Relaxed point defects in RuNi6Pt5 (P4/mmm)

Each is one defect in a periodic cell, named by the atoms that it adds and removes. Nearby atoms may have rearranged, and its site needn't be the most stable one. Unless it was free, the lattice is the bulk crystal's, which may come from another functional.

One interstitial H atom (HNi30Pt25Ru5, net moment 23.7 μB), relaxed in r2SCAN with the lattice free:
61
Lattice="5.3824 -2.6912 0 2.6912 5.3824 0 0 0 21.4593" pbc="T T T"
Ni 4.039 -1.358 1.693
Ni 1.345 1.344 1.718
Ni 6.716 1.342 1.693
Ni 4.034 1.356 1.693
Ni 4.048 4.038 1.693
Pt 2.69 -0.005 3.507
Pt 5.383 0.003 3.507
Pt 2.695 2.689 3.507
Pt 5.382 2.69 3.532
Pt 8.069 2.691 3.507
Ni 4.035 -1.349 5.31
Ni 1.345 1.344 5.314
Ni 4.037 1.347 5.31
Ni 6.725 1.346 5.31
Ni 4.039 4.035 5.31
Pt 2.692 0.002 7.104
Pt 5.381 -0.004 7.104
Pt 2.688 2.691 7.104
Pt 5.382 2.69 7.146
Pt 2.694 5.38 7.104
Ni 4.032 -1.341 8.918
Ni 1.345 1.344 8.922
Ni 4.041 1.339 8.918
Ni 6.733 1.349 8.918
Ni 4.031 4.031 8.918
Pt 2.694 0.006 10.721
Pt 5.379 -0.008 10.721
Pt 2.684 2.693 10.721
Pt 5.382 2.69 10.721
Pt 2.697 5.378 10.721
Ni 4.032 -1.341 12.525
Ni 1.345 1.344 12.52
Ni 4.041 1.339 12.525
Ni 6.733 1.349 12.525
Ni 4.031 4.031 12.525
Pt 2.692 0.002 14.338
Pt 5.381 -0.004 14.338
Pt 2.688 2.691 14.338
Pt 5.382 2.69 14.296
Pt 2.694 5.38 14.338
Ni 4.035 -1.349 16.132
Ni 1.345 1.344 16.128
Ni 4.037 1.347 16.132
Ni 6.725 1.346 16.132
Ni 4.039 4.035 16.132
Pt 2.69 -0.005 17.935
Pt 5.383 0.003 17.935
Pt 2.695 2.689 17.935
Pt 5.382 2.69 17.91
Pt 8.069 2.691 17.935
Ni 4.039 -1.358 19.749
Ni 1.345 1.344 19.724
Ni 6.716 1.342 19.749
Ni 4.034 1.356 19.749
Ni 4.048 4.038 19.749
Ru 2.733 -0.044 21.451
Ru 5.339 0.041 21.451
H 1.345 1.344 21.451
Ru 8.031 2.648 21.451
Ru 2.733 2.733 21.451
Ru 5.382 2.69 21.451
